Relaxed point defects in SrSiO3 (P21/c)

Each is one defect in a periodic cell, named by the atoms that it adds and removes. Nearby atoms may have rearranged, and its site needn't be the most stable one. Unless it was free, the lattice is the bulk crystal's, which may come from another functional.

Co in place of one Si atom (CoO48Si15Sr16, charge -1, atomic moments summing to 3.8 μB), loosely relaxed in r2SCAN:
80
Lattice="7.4762 -6.0792 0.011 7.4762 6.0792 0.011 1.3358 0 12.0194" pbc="T T T"
O 9.555 -3.417 0.498
O 2.682 -0.794 0.541
O 9.628 2.655 0.524
O 10.17 -0.804 0.57
Si 5.727 -2.502 1.119
Si 5.716 3.545 1.106
O 6.46 -1.076 1.198
O 6.425 4.981 1.216
Si 10.102 -2.157 1.415
Si 10.125 3.948 1.424
Sr 8.326 0.593 1.549
Sr 8.326 -5.496 1.56
O 6.467 -3.754 1.784
O 11.673 -2.574 1.848
O 6.484 2.304 1.76
O 4.23 -2.452 1.891
Sr 4.591 0.542 1.914
Sr 12.048 0.531 1.95
O 9.265 -2.006 2.764
O 9.282 4.097 2.762
O 10.066 1.08 3.243
O 2.675 1.041 3.275
O 7.735 -5.68 4.017
Sr 7.273 -2.536 4.133
O 12.709 -0.848 4.099
Sr 7.291 3.723 4.113
O 5.42 -0.658 4.22
O 7.68 0.579 4.158
Sr 10.981 -2.532 4.486
Sr 3.531 -2.33 4.511
Si 1.73 0.854 4.565
Si 9.257 0.948 4.609
O 5.466 2.009 4.825
Co 13.44 0.53 4.907
Si 6.176 0.572 4.908
O 12.779 2.17 4.902
O 9.116 -3.855 5.407
O 9.779 -0.333 5.516
O 9.211 2.289 5.473
O 2.299 -0.352 5.559
O 6.513 0.383 6.526
O 7.121 -2.222 6.595
O 7.082 3.892 6.59
O 14.208 0.507 6.701
Si 10.128 -0.532 7.125
O 3.442 -1.957 7.242
O 10.797 -1.99 7.219
Si 2.691 -0.542 7.156
Si 7.053 -0.877 7.446
Si 14.566 -0.851 7.494
Sr 12.758 2.4 7.508
Sr 5.257 2.489 7.511
O 3.428 0.727 7.799
O 10.913 0.683 7.811
Sr 8.921 -3.649 7.863
O 8.627 -0.488 7.895
Sr 8.996 2.532 7.933
O 8.706 5.423 7.994
O 13.725 -1.075 8.847
O 6.237 -1.03 8.806
O 6.998 1.984 9.234
O 7.018 -4.083 9.282
Sr 4.234 -0.565 10.089
Sr 11.719 -0.561 10.108
O 4.591 2.497 10.144
O 9.801 -2.339 10.24
O 12.069 2.461 10.16
O 9.816 3.723 10.282
Sr 7.983 -0.62 10.519
Sr 7.988 5.459 10.548
Si 6.173 -3.959 10.619
Si 6.171 2.121 10.589
O 9.849 -5.025 10.794
O 9.849 1.051 10.845
Si 10.549 -3.588 10.901
Si 10.574 2.479 10.937
O 6.123 0.773 11.443
O 6.672 -2.677 11.534
O 13.609 0.776 11.489
O 6.706 3.385 11.506

Co in place of one Si atom (CoO48Si15Sr16, charge +1, atomic moments summing to 3.8 μB), loosely relaxed in r2SCAN:
80
Lattice="7.4762 -6.0792 0.011 7.4762 6.0792 0.011 1.3358 0 12.0194" pbc="T T T"
O 9.54 -3.496 0.435
O 10.025 -0.825 0.499
O 9.583 2.672 0.538
O 2.717 -0.8 0.561
Si 5.745 -2.529 1.12
Si 5.753 3.592 1.116
O 6.457 -1.091 1.207
O 6.486 5.016 1.185
Si 10.138 3.939 1.439
Co 10.05 -2.174 1.465
Sr 0.849 0.545 1.505
Sr 8.246 0.668 1.541
O 6.523 -3.752 1.807
O 6.484 2.337 1.788
O 4.24 -2.521 1.886
Sr 4.572 0.532 1.921
O 11.796 -2.41 2.004
Sr 12.118 0.57 2.024
O 9.317 4.127 2.795
O 9.254 -1.703 2.873
O 10.053 1.017 3.219
O 2.57 1.189 3.199
Sr 7.33 3.585 4.104
O 7.674 -5.483 4.15
Sr 7.245 -2.496 4.153
O 5.399 -0.688 4.232
O 7.654 0.576 4.156
O 12.914 -0.694 4.257
Sr 3.565 -2.402 4.529
Sr 11.112 -2.407 4.57
Si 9.246 0.91 4.594
Si 1.775 0.986 4.575
O 5.438 1.983 4.83
O 12.901 1.968 4.815
Si 6.15 0.548 4.921
Si 13.652 0.552 4.936
O 9.197 -3.74 5.433
O 9.229 2.261 5.441
O 9.768 -0.363 5.51
O 2.326 -0.278 5.484
O 6.51 0.351 6.529
O 14.01 0.382 6.544
O 7.119 3.835 6.549
O 7.063 -2.27 6.588
Si 2.674 -0.494 7.1
Si 10.114 -0.53 7.123
O 3.381 -1.933 7.194
O 10.858 -1.948 7.256
Si 7.033 -0.92 7.443
Si 14.546 -0.908 7.43
Sr 5.27 2.44 7.533
Sr 12.707 2.441 7.565
O 3.419 0.743 7.785
O 10.866 0.715 7.8
Sr 8.94 -3.599 7.924
O 8.615 -0.558 7.884
Sr 8.978 2.517 7.924
O 8.643 5.551 7.872
O 6.225 -1.091 8.806
O 13.72 -1.1 8.78
O 6.975 -4.199 9.293
O 7.018 1.971 9.267
Sr 11.683 -0.601 9.933
Sr 4.234 -0.609 10.088
O 4.6 2.499 10.123
O 9.79 -2.365 10.202
O 12.057 2.488 10.176
O 9.777 3.687 10.26
Sr 7.959 -0.621 10.524
Sr 7.952 5.451 10.505
Si 6.138 -4.013 10.638
Si 6.174 2.12 10.609
O 9.85 -5.061 10.743
Si 10.55 -3.623 10.825
O 9.884 1.008 10.881
Si 10.558 2.47 10.946
O 6.715 -2.752 11.538
O 13.495 0.716 11.514
O 6.113 0.777 11.469
O 6.662 3.395 11.545

Co in place of one Si atom (CoO48Si15Sr16, charge -3, atomic moments summing to 2 μB), loosely relaxed in r2SCAN:
80
Lattice="7.4762 -6.0792 0.011 7.4762 6.0792 0.011 1.3358 0 12.0194" pbc="T T T"
O 9.516 -3.466 0.478
O 2.657 -0.811 0.52
O 9.667 2.624 0.54
O 10.156 -0.856 0.562
Si 5.709 -2.483 1.12
O 6.454 -1.061 1.139
Si 5.721 3.52 1.067
O 6.44 4.954 1.103
Si 10.088 -2.215 1.399
Si 10.118 3.946 1.427
Sr 8.302 -5.53 1.619
Sr 8.321 0.555 1.585
O 6.466 -3.744 1.727
O 6.501 2.271 1.685
O 11.659 -2.682 1.755
O 4.228 -2.396 1.915
Sr 4.614 0.552 1.897
Sr 12.075 0.483 1.989
O 9.249 -2.065 2.744
O 9.245 4.089 2.737
O 10.044 1.094 3.242
O 2.752 0.968 3.294
O 12.705 -1.025 3.824
O 7.794 -5.682 3.984
Sr 7.205 -2.792 4.221
O 5.457 -0.625 4.174
O 7.694 0.639 4.169
Sr 7.248 3.9 4.178
Sr 11.022 -2.476 4.462
Sr 3.551 -2.289 4.51
Si 1.755 0.822 4.565
Si 9.268 0.989 4.629
Co 13.01 0.582 4.716
Si 6.193 0.591 4.899
O 5.482 2.029 4.865
O 5.217 -3.725 5.074
O 9.205 -3.868 5.385
O 9.754 -0.302 5.547
O 9.225 2.32 5.504
O 2.307 -0.37 5.609
O 6.508 0.375 6.521
O 7.19 -2.211 6.637
O 7.085 3.979 6.634
O 14.534 0.687 6.872
Si 10.116 -0.515 7.15
Si 2.735 -0.564 7.192
O 3.519 -1.956 7.296
O 10.761 -1.982 7.254
Si 7.062 -0.862 7.461
Si 14.639 -0.75 7.526
Sr 12.79 2.307 7.452
Sr 5.249 2.539 7.456
Sr 8.876 -3.734 7.805
O 3.457 0.728 7.806
O 8.617 -0.429 7.923
O 10.894 0.677 7.884
Sr 9.02 2.575 7.944
O 8.798 5.298 8.088
O 6.24 -0.995 8.818
O 13.747 -1.001 8.861
O 6.974 1.999 9.185
O 7.049 -4 9.345
Sr 4.21 -0.611 10.058
Sr 11.72 -0.575 10.098
O 4.574 2.54 10.123
O 12.042 2.43 10.161
O 9.778 -2.333 10.264
O 9.797 3.69 10.336
Sr 7.978 -0.636 10.523
Si 6.149 2.123 10.541
Si 6.148 -3.949 10.636
Sr 7.987 5.465 10.574
O 9.859 -5.044 10.729
Si 10.531 -3.6 10.876
O 9.841 1.019 10.894
Si 10.568 2.446 10.968
O 6.08 0.769 11.384
O 13.59 0.777 11.487
O 6.712 3.365 11.458
O 6.577 -2.646 11.556

Co in place of one Si atom (CoO48Si15Sr16, charge -2, atomic moments summing to 2.9 μB), loosely relaxed in r2SCAN:
80
Lattice="7.4762 -6.0792 0.011 7.4762 6.0792 0.011 1.3358 0 12.0194" pbc="T T T"
O 9.541 -3.434 0.487
O 2.675 -0.804 0.524
O 9.628 2.644 0.526
O 10.155 -0.82 0.566
Si 5.722 -2.5 1.108
Si 5.715 3.539 1.084
O 6.456 -1.073 1.161
O 6.441 4.968 1.158
Si 10.092 -2.175 1.407
Si 10.12 3.944 1.419
Sr 8.324 -5.51 1.58
Sr 8.326 0.576 1.565
O 6.488 2.293 1.724
O 6.476 -3.749 1.754
O 11.665 -2.61 1.803
O 4.229 -2.438 1.885
Sr 4.615 0.544 1.901
Sr 12.104 0.518 2.073
O 9.264 4.097 2.744
O 9.248 -2.027 2.751
O 10.046 1.1 3.248
O 2.722 1.02 3.27
O 7.791 -5.701 3.989
O 12.69 -0.901 3.997
Sr 7.229 3.79 4.108
Sr 7.209 -2.643 4.161
O 5.436 -0.646 4.195
O 7.682 0.61 4.166
Sr 11.014 -2.48 4.469
Sr 3.549 -2.332 4.508
Si 1.76 0.846 4.554
Si 9.255 0.972 4.625
O 5.465 2.014 4.847
Si 6.177 0.579 4.904
O 12.716 2.233 4.925
Co 13.472 0.512 4.967
O 9.148 -3.857 5.389
O 9.767 -0.315 5.533
O 9.21 2.305 5.497
O 2.326 -0.345 5.579
O 6.505 0.375 6.525
O 7.151 -2.22 6.618
O 7.089 3.922 6.61
O 14.307 0.566 6.777
Si 10.119 -0.526 7.138
O 10.775 -1.989 7.236
Si 2.712 -0.541 7.172
O 3.464 -1.951 7.282
Sr 12.744 2.375 7.434
Si 7.055 -0.871 7.454
Si 14.593 -0.824 7.519
Sr 5.243 2.51 7.481
Sr 8.898 -3.692 7.831
O 3.442 0.734 7.81
O 10.909 0.676 7.841
O 8.621 -0.462 7.909
Sr 9.007 2.549 7.945
O 8.74 5.394 8.031
O 6.24 -1.018 8.814
O 13.739 -1.069 8.866
O 6.983 1.985 9.208
O 7.013 -4.076 9.298
Sr 4.217 -0.586 10.066
Sr 11.721 -0.565 10.11
O 4.58 2.521 10.132
O 12.051 2.456 10.161
O 9.783 -2.337 10.25
O 9.797 3.712 10.302
Sr 7.982 -0.621 10.523
Si 6.155 -3.963 10.624
Si 6.157 2.124 10.562
Sr 7.98 5.472 10.573
O 9.852 -5.033 10.772
Si 10.539 -3.592 10.889
O 9.841 1.04 10.855
Si 10.564 2.468 10.946
O 6.098 0.774 11.412
O 6.644 -2.669 11.529
O 13.59 0.781 11.506
O 6.705 3.375 11.481

Co in place of one Si atom (CoO48Si15Sr16, atomic moments summing to 4.7 μB), loosely relaxed in r2SCAN:
80
Lattice="7.4762 -6.0792 0.011 7.4762 6.0792 0.011 1.3358 0 12.0194" pbc="T T T"
O 9.573 -3.396 0.509
O 2.693 -0.783 0.549
O 9.614 2.672 0.519
O 10.174 -0.784 0.576
Si 5.735 -2.504 1.12
Si 5.722 3.563 1.123
O 6.464 -1.078 1.221
O 6.426 5.002 1.249
Si 10.115 -2.134 1.424
Si 10.128 3.955 1.423
Sr 8.329 -5.478 1.518
Sr 8.318 0.608 1.521
O 6.477 -3.749 1.8
O 6.489 2.328 1.79
O 4.23 -2.472 1.883
O 11.685 -2.534 1.877
Sr 4.601 0.545 1.915
Sr 12.036 0.563 1.919
O 9.284 -1.98 2.776
O 9.293 4.112 2.77
O 10.061 1.084 3.238
O 2.656 1.073 3.261
O 7.735 -5.68 4.024
Sr 7.298 -2.455 4.086
Sr 7.312 3.634 4.093
O 12.728 -0.784 4.177
O 5.398 -0.678 4.236
O 7.668 0.545 4.15
Sr 10.973 -2.541 4.501
Sr 3.519 -2.351 4.502
Si 1.754 0.874 4.567
Si 9.246 0.927 4.598
O 5.457 1.993 4.815
O 12.818 2.083 4.795
Co 13.58 0.525 4.94
Si 6.163 0.555 4.911
O 9.095 -3.857 5.428
O 2.286 -0.358 5.534
O 9.783 -0.349 5.502
O 9.191 2.272 5.459
O 6.516 0.374 6.526
O 7.081 -2.243 6.564
O 7.072 3.869 6.572
O 14.041 0.433 6.701
Si 2.664 -0.534 7.141
Si 10.137 -0.539 7.113
O 3.394 -1.96 7.23
O 10.833 -1.985 7.202
Si 7.046 -0.903 7.43
Si 14.536 -0.91 7.511
Sr 5.258 2.451 7.534
Sr 12.73 2.457 7.567
O 3.406 0.726 7.79
O 10.901 0.693 7.794
Sr 8.953 -3.599 7.914
O 8.63 -0.541 7.876
Sr 8.985 2.494 7.94
O 8.655 5.483 7.947
O 6.231 -1.062 8.791
O 13.718 -1.12 8.865
O 7.007 1.969 9.249
O 7.009 -4.096 9.265
Sr 4.247 -0.541 10.103
Sr 11.72 -0.549 10.12
O 9.818 -2.336 10.235
O 4.601 2.478 10.157
O 12.077 2.472 10.165
O 9.826 3.744 10.262
Sr 7.982 -0.612 10.512
Si 6.184 -3.956 10.617
Si 6.186 2.122 10.607
Sr 7.99 5.462 10.552
O 9.848 -5.012 10.818
O 9.85 1.069 10.829
Si 10.563 -3.579 10.915
Si 10.574 2.498 10.929
O 6.7 -2.68 11.53
O 6.145 0.775 11.464
O 13.618 0.78 11.487
O 6.714 3.391 11.525

Co in place of one Si atom (CoO48Si15Sr16, charge +3, atomic moments summing to 1.7 μB), loosely relaxed in r2SCAN:
80
Lattice="7.4762 -6.0792 0.011 7.4762 6.0792 0.011 1.3358 0 12.0194" pbc="T T T"
O 9.519 -3.429 0.521
O 10.305 -0.74 0.533
O 9.594 2.657 0.526
O 2.738 -0.806 0.599
Si 5.764 -2.512 1.097
Si 5.784 3.603 1.086
O 6.44 -1.058 1.166
O 6.466 5.037 1.197
Co 10.174 -2.118 1.409
Si 10.169 3.903 1.435
Sr 0.862 0.56 1.529
Sr 8.252 0.647 1.492
O 6.573 -3.714 1.787
O 6.477 2.355 1.8
O 4.265 -2.565 1.88
O 11.769 -2.511 1.966
Sr 4.569 0.535 1.953
Sr 12.167 0.646 2.042
O 9.285 -1.723 2.736
O 9.341 4.067 2.795
O 10.037 0.958 3.215
O 2.573 1.166 3.229
Sr 7.25 -2.519 4.128
O 7.647 0.569 4.134
Sr 7.32 3.581 4.107
O 7.676 -5.539 4.164
O 5.407 -0.701 4.215
O 12.896 -0.727 4.248
Sr 3.59 -2.37 4.558
Sr 11.089 -2.44 4.562
Si 9.222 0.881 4.602
Si 1.765 0.968 4.596
O 12.901 1.94 4.774
O 5.433 1.976 4.822
Si 6.145 0.541 4.903
Si 13.642 0.519 4.922
O 9.159 -3.744 5.436
O 9.245 2.249 5.419
O 9.74 -0.397 5.501
O 2.343 -0.271 5.518
O 6.517 0.347 6.512
O 13.991 0.358 6.538
O 7.022 -2.293 6.607
O 7.119 3.805 6.591
Si 10.109 -0.552 7.113
Si 2.682 -0.498 7.13
O 3.382 -1.941 7.217
O 10.865 -1.962 7.25
Si 7.04 -0.918 7.417
Si 14.57 -0.905 7.417
Sr 5.219 2.402 7.485
Sr 12.659 2.401 7.52
O 3.415 0.73 7.849
O 10.851 0.698 7.789
Sr 8.953 -3.587 7.909
O 8.612 -0.59 7.879
Sr 8.999 2.51 7.926
O 8.645 5.555 7.887
O 6.225 -1.053 8.797
O 13.744 -1.081 8.79
O 6.942 -4.203 9.278
O 6.952 1.986 9.264
Sr 11.643 -0.585 9.928
Sr 4.19 -0.612 10.109
O 9.748 -2.326 10.236
O 12.036 2.49 10.157
O 4.566 2.595 10.162
O 9.753 3.69 10.274
Sr 7.959 -0.61 10.546
Sr 7.989 5.483 10.538
Si 6.104 -3.992 10.641
Si 6.115 2.16 10.627
O 9.867 -5.011 10.861
Si 10.526 -3.555 10.876
O 9.862 1.006 10.878
Si 10.54 2.467 10.941
O 6.065 0.797 11.449
O 6.703 -2.734 11.515
O 13.515 0.724 11.493
O 6.683 3.416 11.53

Co in place of one Si atom (CoO48Si15Sr16, charge +2, atomic moments summing to 2.9 μB), loosely relaxed in r2SCAN:
80
Lattice="7.4762 -6.0792 0.011 7.4762 6.0792 0.011 1.3358 0 12.0194" pbc="T T T"
O 9.496 -3.476 0.44
O 10.121 -0.809 0.519
O 9.585 2.667 0.531
O 2.725 -0.8 0.56
Si 5.751 -2.527 1.11
Si 5.768 3.588 1.117
O 6.45 -1.083 1.189
O 6.479 5.021 1.185
Si 10.151 3.93 1.427
Sr 8.327 -5.518 1.517
Co 10.081 -2.17 1.463
Sr 8.265 0.644 1.533
O 6.534 -3.747 1.794
O 6.523 2.334 1.761
O 4.245 -2.539 1.876
Sr 4.582 0.547 1.939
O 11.812 -2.477 2.01
Sr 12.133 0.594 2.037
O 9.323 4.127 2.783
O 9.261 -1.707 2.864
O 10.053 1.037 3.224
O 2.568 1.173 3.206
Sr 7.237 -2.492 4.134
Sr 7.31 3.595 4.092
O 7.672 -5.512 4.159
O 5.395 -0.687 4.232
O 7.654 0.564 4.152
O 12.904 -0.702 4.26
Sr 3.575 -2.397 4.526
Sr 11.108 -2.404 4.56
Si 9.236 0.911 4.597
Si 1.768 0.971 4.58
O 5.442 1.986 4.82
O 12.903 1.963 4.801
Si 6.15 0.55 4.911
Si 13.646 0.544 4.931
O 9.184 -3.746 5.426
O 9.212 2.269 5.437
O 9.767 -0.357 5.51
O 2.333 -0.285 5.489
O 6.517 0.359 6.524
O 14 0.38 6.546
O 7.055 -2.272 6.602
O 7.114 3.827 6.574
Si 2.683 -0.496 7.101
Si 10.121 -0.53 7.118
O 3.381 -1.938 7.207
O 10.865 -1.947 7.257
Si 7.05 -0.907 7.428
Si 14.565 -0.895 7.42
Sr 5.234 2.423 7.498
Sr 12.679 2.429 7.535
O 3.427 0.739 7.791
O 10.868 0.715 7.801
Sr 8.954 -3.601 7.919
O 8.622 -0.558 7.883
Sr 8.996 2.513 7.923
O 8.649 5.563 7.87
O 6.238 -1.061 8.803
O 13.739 -1.089 8.785
O 6.941 -4.204 9.281
O 6.977 1.999 9.269
Sr 11.656 -0.608 9.938
Sr 4.202 -0.613 10.08
O 4.573 2.526 10.127
O 9.761 -2.361 10.197
O 12.04 2.502 10.168
O 9.753 3.683 10.267
Sr 7.968 -0.628 10.549
Sr 7.964 5.454 10.534
Si 6.109 -4.004 10.642
Si 6.128 2.144 10.626
O 9.835 -5.057 10.734
Si 10.519 -3.613 10.832
O 9.877 1.002 10.876
Si 10.543 2.467 10.945
O 6.096 0.78 11.447
O 6.711 -2.749 11.524
O 13.486 0.717 11.501
O 6.648 3.405 11.549
